Relaxed structures: Fm-3m Au(111) on F-43m ZnTe(110)

11 cells of Au(111) on 3 of ZnTe(110), with [2-31] along [1-1-2]; the film is strained by +2.0% and −4.3% in the plane and +1.6% along its normal. The learned potential PET-MAD placed the film on the substrate, for up to three pairs of terminations. DFT then relaxed up to 6 Å on each side of the interface, with the rest of the substrate held and the rest of the film rigid, and the same atoms of each slab alone.

The interface (Au55Te27Zn27), relaxed in r2SCAN+rVV10:
109
Lattice="4.303 6.0853 0 -8.606 6.0853 0 0 0 43.2" pbc="T T F"
Te -2.155 4.4 6.881
Te 2.148 4.4 6.881
Te -2.155 10.485 6.881
Zn -4.308 5.62 7.609
Zn -0.005 5.62 7.609
Zn -4.308 11.705 7.609
Zn -2.153 3.059 9.142
Zn 2.15 3.059 9.142
Zn -2.153 9.144 9.142
Te -0.003 1.528 9.247
Te -4.306 7.613 9.247
Te -0.003 7.614 9.247
Te -2.151 4.547 11.35
Te 2.152 4.547 11.35
Zn -4.302 6.075 11.394
Zn 0.001 6.075 11.394
Te -2.151 10.633 11.35
Zn -4.302 12.16 11.394
Te 0 1.521 13.516
Zn -2.151 3.043 13.516
Zn 2.151 3.043 13.516
Te -4.303 7.607 13.516
Te 0 7.607 13.516
Zn -2.151 9.128 13.516
Zn 0 0 15.668
Te -6.454 4.564 15.668
Te -2.151 4.564 15.668
Te 2.151 4.564 15.668
Zn -4.303 6.085 15.668
Zn 0 6.085 15.668
Te 0 1.521 17.819
Zn -2.151 3.043 17.819
Zn 2.151 3.043 17.819
Te -4.303 7.607 17.819
Te 0 7.607 17.819
Zn -2.151 9.128 17.819
Te -2.155 4.589 19.931
Te 2.164 4.587 19.944
Zn -8.588 6.088 19.983
Zn -4.321 6.092 19.99
Zn 0.004 6.093 19.984
Te -2.156 10.636 19.973
Zn -2.139 2.974 21.98
Zn -6.397 9.111 22.044
Te 0.047 1.566 22.113
Te 0.001 7.62 22.128
Zn -2.18 9.052 22.076
Te -4.316 7.552 22.179
Te -2.108 4.599 24.033
Te 2.234 4.718 24.048
Te -2.257 10.653 24.17
Zn -4.309 6.083 24.414
Zn 0.021 6.215 24.363
Zn -0.054 0.43 24.483
Au 0.512 2.269 26.435
Au -0.217 7.805 26.432
Au -2.965 8.982 26.445
Au -2.186 3.413 26.5
Au 2.458 6.763 26.541
Au -5.298 7.287 26.514
Au -4.887 4.487 26.621
Au -2.614 6.279 26.575
Au -5.761 9.992 26.583
Au 0.126 5.049 26.725
Au -7.702 5.657 26.737
Au -4.652 8.822 28.947
Au -1.149 2.185 28.974
Au -3.875 3.263 28.956
Au 1.2 3.8 29.011
Au -1.557 4.935 29.03
Au 3.528 5.488 29.027
Au -4.266 6.041 29.012
Au 0.825 6.6 29.026
Au -6.983 7.152 29.038
Au -1.914 7.708 28.989
Au -2.312 10.448 29.022
Au -0.05 0.922 31.393
Au -2.788 2.029 31.393
Au -0.441 3.688 31.393
Au -3.179 4.795 31.393
Au 1.906 5.348 31.393
Au -5.918 5.901 31.393
Au -0.832 6.454 31.393
Au -3.571 7.561 31.393
Au -6.309 8.667 31.393
Au -1.224 9.22 31.393
Au -3.962 10.327 31.393
Au 0.609 2.399 33.805
Au -2.13 3.506 33.805
Au -4.868 4.612 33.805
Au 0.217 5.165 33.805
Au -7.606 5.718 33.805
Au -2.521 6.271 33.805
Au 2.565 6.825 33.805
Au -5.259 7.378 33.805
Au -0.174 7.931 33.805
Au -2.912 9.038 33.805
Au -5.65 10.144 33.805
Au -1.075 2.226 36.281
Au -3.814 3.332 36.281
Au 1.272 3.885 36.281
Au -1.467 4.992 36.281
Au 3.619 5.545 36.281
Au -4.205 6.098 36.281
Au 0.88 6.651 36.281
Au -6.943 7.205 36.281
Au -1.858 7.758 36.281
Au -4.596 8.864 36.281
Au -2.249 10.524 36.281

The strained slab of Fm-3m Au(111) alone (Au55), relaxed in r2SCAN+rVV10:
55
Lattice="4.303 6.0853 0 -8.606 6.0853 0 0 0 23.04" pbc="T T F"
Au 0.534 2.313 6.635
Au -2.201 3.42 6.632
Au -4.938 4.526 6.631
Au 0.146 5.08 6.631
Au -7.678 5.632 6.639
Au -2.594 6.185 6.631
Au 2.49 6.74 6.634
Au -5.33 7.292 6.635
Au -0.247 7.845 6.633
Au -2.982 8.952 6.635
Au -5.723 10.058 6.637
Au -1.129 2.164 9.109
Au -3.868 3.27 9.108
Au 1.217 3.824 9.109
Au -1.523 4.929 9.107
Au 3.564 5.483 9.108
Au -4.259 6.036 9.109
Au 0.825 6.589 9.108
Au -6.995 7.143 9.107
Au -1.91 7.695 9.108
Au -4.648 8.803 9.108
Au -2.302 10.462 9.108
Au -0.067 0.902 11.521
Au -2.805 2.009 11.521
Au -0.458 3.668 11.521
Au -3.196 4.775 11.521
Au 1.889 5.328 11.521
Au -5.935 5.881 11.521
Au -0.849 6.435 11.521
Au -3.587 7.541 11.521
Au -6.326 8.647 11.521
Au -1.24 9.201 11.521
Au -3.979 10.307 11.521
Au 0.592 2.379 13.933
Au -2.147 3.486 13.933
Au -4.885 4.592 13.933
Au 0.201 5.145 13.933
Au -7.623 5.698 13.933
Au -2.538 6.252 13.933
Au 2.548 6.805 13.933
Au -5.276 7.358 13.933
Au -0.191 7.911 13.933
Au -2.929 9.018 13.933
Au -5.667 10.124 13.933
Au -1.092 2.206 16.409
Au -3.831 3.312 16.409
Au 1.255 3.865 16.409
Au -1.484 4.972 16.409
Au 3.602 5.525 16.409
Au -4.222 6.078 16.409
Au 0.864 6.632 16.409
Au -6.96 7.185 16.409
Au -1.875 7.738 16.409
Au -4.613 8.844 16.409
Au -2.266 10.504 16.409
